Relaxed crystal structures

Ir4Ge3Sb6Te3 (R-3), relaxed in r2SCAN:
{"group": "R-3", "cell": {"a": 12.971, "c": 15.948}, "sites": [["Ge", "18f", -0.0005, 0.1578, 0.3425], ["Sb", "18f", 0.0545, 0.604, 0.6041], ["Ir", "6c", 0, 0, 0.2586], ["Ir", "18f", -0.0055, 0.4956, 0.7489], ["Sb", "18f", 0.0098, 0.1736, 0.8333], ["Te", "18f", 0.0537, 0.5968, 0.0979]]}

Co4Ge3Sb6Te3 (R-3), relaxed in r2SCAN:
{"group": "R-3", "cell": {"a": 12.572, "c": 15.462}, "sites": [["Ge", "18f", -0.006, 0.1524, 0.341], ["Sb", "18f", 0.0566, 0.6084, 0.6081], ["Co", "6c", 0, 0, 0.2578], ["Co", "18f", -0.006, 0.4963, 0.7499], ["Sb", "18f", 0.0052, 0.168, 0.8329], ["Te", "18f", 0.0567, 0.6003, 0.1015]]}

CoNi3Ge3Sb9 (R-3), relaxed in r2SCAN:
{"group": "R-3", "cell": {"a": 12.639, "c": 15.358}, "sites": [["Sb", "18f", 0.0049, 0.1705, 0.3342], ["Ge", "18f", 0.0585, 0.6087, 0.6082], ["Co", "6c", 0, 0, 0.2488], ["Ni", "18f", 0.0054, 0.5014, 0.7464], ["Sb", "18f", 0.0166, 0.1775, 0.8378], ["Sb", "18f", 0.0548, 0.6087, 0.1084]]}

Co3IrGe3Sb6Te3 (R-3), relaxed in r2SCAN:
{"group": "R-3", "cell": {"a": 12.706, "c": 15.551}, "sites": [["Ge", "18f", -0.0048, 0.1585, 0.3437], ["Sb", "18f", 0.0567, 0.6089, 0.6083], ["Ir", "6c", 0, 0, 0.2583], ["Co", "18f", -0.0057, 0.4964, 0.7498], ["Sb", "18f", 0.0063, 0.174, 0.8355], ["Te", "18f", 0.0566, 0.6004, 0.1016]]}

Co4Ge3Sb6Se3 (R-3), relaxed in r2SCAN:
{"group": "R-3", "cell": {"a": 12.374, "c": 15.065}, "sites": [["Ge", "18f", 0.0016, 0.1516, 0.35], ["Sb", "18f", 0.0553, 0.6097, 0.6092], ["Co", "6c", 0, 0, 0.2613], ["Co", "18f", -0.0134, 0.4931, 0.7537], ["Sb", "18f", 0.0031, 0.1683, 0.8318], ["Se", "18f", 0.064, 0.603, 0.1029]]}

Co4Sn3Ge3Te6 (R-3), relaxed in r2SCAN:
{"group": "R-3", "cell": {"a": 12.628, "c": 15.534}, "sites": [["Ge", "18f", -0.007, 0.1534, 0.343], ["Sn", "18f", 0.0599, 0.615, 0.6142], ["Co", "6c", 0, 0, 0.2579], ["Co", "18f", -0.0085, 0.4957, 0.7522], ["Te", "18f", 0.0093, 0.1726, 0.8333], ["Te", "18f", 0.0576, 0.6006, 0.1009]]}

Co3RhSn3Ge3Te6 (R-3), relaxed in r2SCAN:
{"group": "R-3", "cell": {"a": 12.731, "c": 15.616}, "sites": [["Ge", "18f", -0.0061, 0.1581, 0.3451], ["Sn", "18f", 0.0597, 0.6152, 0.6143], ["Rh", "6c", 0, 0, 0.259], ["Co", "18f", -0.0083, 0.4958, 0.7521], ["Te", "18f", 0.0097, 0.1773, 0.8357], ["Te", "18f", 0.0574, 0.6007, 0.101]]}

Co3Sn3Ge3IrTe6 (R-3), relaxed in r2SCAN:
{"group": "R-3", "cell": {"a": 12.734, "c": 15.633}, "sites": [["Ge", "18f", -0.0062, 0.1576, 0.3457], ["Sn", "18f", 0.0598, 0.6153, 0.6146], ["Ir", "6c", 0, 0, 0.2596], ["Co", "18f", -0.0083, 0.4955, 0.7521], ["Te", "18f", 0.0099, 0.1777, 0.8357], ["Te", "18f", 0.0574, 0.6006, 0.101]]}

Co3RhSn3Ge3Te6 (R3), relaxed in r2SCAN:
{"group": "R3", "cell": {"a": 12.756, "c": 15.541}, "sites": [["Ge", "9b", -0.0069, 0.1599, 0.345], ["Sn", "9b", 0.0017, 0.832, 0.6624], ["Sn", "9b", 0.0651, 0.6146, 0.6163], ["Ge", "9b", 0.9352, 0.3815, 0.3851], ["Rh", "3a", 0, 0, 0.2597], ["Rh", "3a", 0, 0, 0.7527], ["Co", "9b", -0.0007, 0.4936, 0.7536], ["Co", "9b", 0.9963, 0.4913, 0.2532], ["Te", "9b", 0.0144, 0.1841, 0.8345], ["Te", "9b", 0.9837, 0.821, 0.1627], ["Te", "9b", 0.0653, 0.605, 0.1082], ["Te", "9b", 0.9554, 0.3993, 0.9017]]}
